Relaxed structures: P63/mmc BaAgP(10-10) on I-42m Cu2HgSiTe4(001)

2 cells of BaAgP(10-10) on 2 of Cu2HgSiTe4(001), with [0001] along [110]; the film is strained by −2.3% and −3.5% in the plane and +1.9% along its normal. The learned potential PET-MAD placed the film on the substrate, for up to three pairs of terminations. DFT then relaxed up to 6 Å on each side of the interface, with the rest of the substrate held and the rest of the film rigid, and the same atoms of each slab alone.

The interface (24 Ag, 24 Ba, 16 Cu, 8 Hg, 24 P, 8 Si and 32 Te atoms), relaxed in r2SCAN+rVV10:
136
Lattice="6.1213 6.1213 0 -6.1213 6.1213 0 0 0 60.48" pbc="T T F"
Cu -3.062 6.167 6.646
Cu 3.059 6.167 6.646
Te -1.153 1.529 6.674
Te 1.196 4.625 6.674
Te -1.153 7.65 6.674
Te 1.196 10.746 6.674
Hg -3.069 9.167 8.171
Hg 3.053 9.167 8.171
Si -0.002 6.12 8.337
Si 6.12 6.12 8.337
Te -1.434 4.707 9.89
Te 4.687 4.707 9.89
Te -4.695 7.532 9.898
Te 1.426 7.532 9.898
Cu 0 3.061 11.242
Cu -3.061 6.121 11.242
Cu 3.061 6.121 11.242
Cu 0 9.182 11.242
Te -1.658 1.659 12.593
Te -4.463 4.463 12.593
Te 1.658 4.463 12.593
Te -1.659 7.78 12.593
Hg 0 0 14.191
Si -3.061 3.061 14.191
Si 3.061 3.061 14.191
Hg 0 6.121 14.191
Te 1.659 1.659 15.789
Te -1.659 4.463 15.789
Te 4.463 4.463 15.789
Te 1.658 7.78 15.789
Cu 0 3.061 17.139
Cu -3.061 6.121 17.139
Cu 3.061 6.121 17.139
Cu 0 9.182 17.139
Te -1.402 1.402 18.49
Te -4.719 4.719 18.49
Te 1.402 4.719 18.49
Te -1.402 7.523 18.49
Si 0 0 20.087
Hg -3.061 3.061 20.087
Hg 3.061 3.061 20.087
Si 0 6.121 20.087
Te 1.402 1.402 21.685
Te -1.402 4.719 21.685
Te 4.719 4.719 21.685
Te 1.402 7.523 21.685
Cu 0 3.061 23.036
Cu -3.061 6.121 23.036
Cu 3.061 6.121 23.036
Cu 0 9.182 23.036
Te 1.697 4.426 24.338
Te -1.702 7.823 24.335
Te -4.504 4.506 24.424
Te 4.507 7.73 24.422
Hg 0.025 6.157 25.741
Si -3.05 3.064 25.953
Si 3.061 3.066 26.014
Hg -6.117 6.121 26.211
Te -1.614 4.541 27.432
Te 1.649 7.717 27.466
Te 4.312 4.402 27.772
Te -4.299 7.839 27.769
Cu -0.445 2.612 28.735
Cu 0.462 9.659 28.739
Ag -0.011 0.019 29.254
Ag -3.045 3.118 29.469
P -1.429 1.606 30.564
P 1.421 10.691 30.567
Ba 4.487 4.559 31.663
Ba -1.479 4.701 31.742
Ba 1.494 7.596 31.72
Ba -4.483 7.731 31.657
Ag -1.468 1.582 33.096
P 1.518 4.605 33.056
P -1.509 7.691 33.056
Ag 1.475 10.709 33.098
P -3.055 3.087 34.345
P 0.005 0.026 34.377
Ag 3.065 3.086 34.391
Ag 0.007 6.151 34.409
Ba 0.005 3.087 35.695
Ba -3.056 6.148 35.695
Ba 3.066 6.147 35.696
Ba 0.005 9.208 35.696
Ag 0.006 0.027 37.015
Ag -3.055 3.087 37.015
P 3.065 3.087 37.005
P 0.004 6.148 37.005
P -1.526 1.556 38.342
P -4.587 4.616 38.342
Ag 1.535 4.618 38.333
Ag -1.525 7.679 38.333
Ba 1.535 1.557 39.652
Ba -1.525 4.618 39.652
Ba 4.596 4.617 39.653
Ba 1.535 7.678 39.653
Ag -1.524 1.557 40.972
Ag -4.585 4.618 40.972
P 1.535 4.617 40.963
P -1.526 7.678 40.963
P 0.004 0.025 42.299
P -3.057 3.086 42.299
Ag 3.066 3.088 42.29
Ag 0.005 6.149 42.29
Ba 0.005 3.087 43.609
Ba -3.056 6.148 43.609
Ba 3.066 6.147 43.61
Ba 0.005 9.208 43.61
Ag 0.006 0.027 44.93
Ag -3.055 3.087 44.93
P 3.065 3.087 44.92
P 0.004 6.148 44.92
Ag 1.535 4.618 46.247
Ag -1.525 7.679 46.247
P -1.526 1.556 46.256
P -4.587 4.616 46.256
Ba 1.535 1.557 47.567
Ba -1.525 4.618 47.567
Ba 4.596 4.617 47.567
Ba 1.535 7.678 47.567
Ag -1.529 1.556 48.857
Ag -4.589 4.617 48.857
P 1.536 4.62 48.913
P -1.525 7.681 48.913
P 0.003 0.029 50.229
P -3.057 3.089 50.229
Ag 3.067 3.089 50.211
Ag 0.006 6.149 50.211
Ba -0.034 3.048 51.514
Ba -3.095 6.109 51.514
Ba 3.103 6.183 51.516
Ba 0.043 9.244 51.516
P 3.058 3.086 52.807
P -0.002 6.146 52.807
Ag 1.528 4.62 53.871
Ag -1.533 7.681 53.871

The strained slab of P63/mmc BaAgP(10-10) alone (24 Ag, 24 Ba and 24 P atoms), relaxed in r2SCAN+rVV10:
72
Lattice="6.1213 6.1213 0 -6.1213 6.1213 0 0 0 38.4" pbc="T T F"
Ag 0.007 0.028 6.992
Ag -3.054 3.089 6.992
P -1.523 1.559 8.025
P -4.583 4.62 8.025
Ba 1.579 1.599 9.318
Ba 4.559 4.58 9.32
Ba -1.481 4.659 9.318
Ba 1.498 7.64 9.32
Ag -1.522 1.559 10.611
Ag -4.582 4.62 10.611
P 1.539 4.619 10.625
P -1.522 7.68 10.625
P 0.008 0.029 11.922
P -3.053 3.089 11.922
Ag 3.069 3.089 11.974
Ag 0.009 6.149 11.974
Ba 0.009 3.09 13.262
Ba 3.069 6.149 13.263
Ba -3.052 6.15 13.262
Ba 0.009 9.21 13.263
Ag 0.009 0.029 14.582
Ag -3.051 3.09 14.582
P 3.069 3.089 14.573
P 0.008 6.15 14.573
P -1.523 1.558 15.909
P -4.583 4.618 15.909
Ag 1.539 4.62 15.9
Ag -1.522 7.681 15.9
Ba 1.539 1.559 17.22
Ba -1.522 4.62 17.22
Ba 4.6 4.619 17.221
Ba 1.539 7.68 17.221
Ag -1.521 1.559 18.54
Ag -4.581 4.62 18.54
P 1.538 4.619 18.53
P -1.522 7.68 18.53
P 0.008 0.027 19.867
P -3.053 3.088 19.867
Ag 3.069 3.09 19.858
Ag 0.009 6.151 19.858
Ba 0.009 3.09 21.177
Ba 3.069 6.149 21.178
Ba -3.052 6.15 21.177
Ba 0.009 9.21 21.178
Ag 0.009 0.029 22.497
Ag -3.051 3.09 22.497
P 3.069 3.089 22.487
P 0.008 6.15 22.487
P -1.523 1.558 23.824
P -4.583 4.618 23.824
Ag 1.539 4.62 23.815
Ag -1.522 7.681 23.815
Ba 1.539 1.559 25.134
Ba -1.522 4.62 25.134
Ba 4.6 4.619 25.135
Ba 1.539 7.68 25.135
Ag -1.525 1.558 26.424
Ag -4.585 4.619 26.424
P 1.54 4.622 26.481
P -1.521 7.683 26.481
P 0.007 0.031 27.796
P -3.054 3.092 27.796
Ag 3.071 3.091 27.779
Ag 0.01 6.152 27.779
Ba -0.03 3.05 29.081
Ba -3.091 6.111 29.081
Ba 3.107 6.185 29.084
Ba 0.046 9.246 29.084
P 3.062 3.088 30.375
P 0.001 6.149 30.375
Ag 1.532 4.622 31.439
Ag -1.529 7.683 31.439
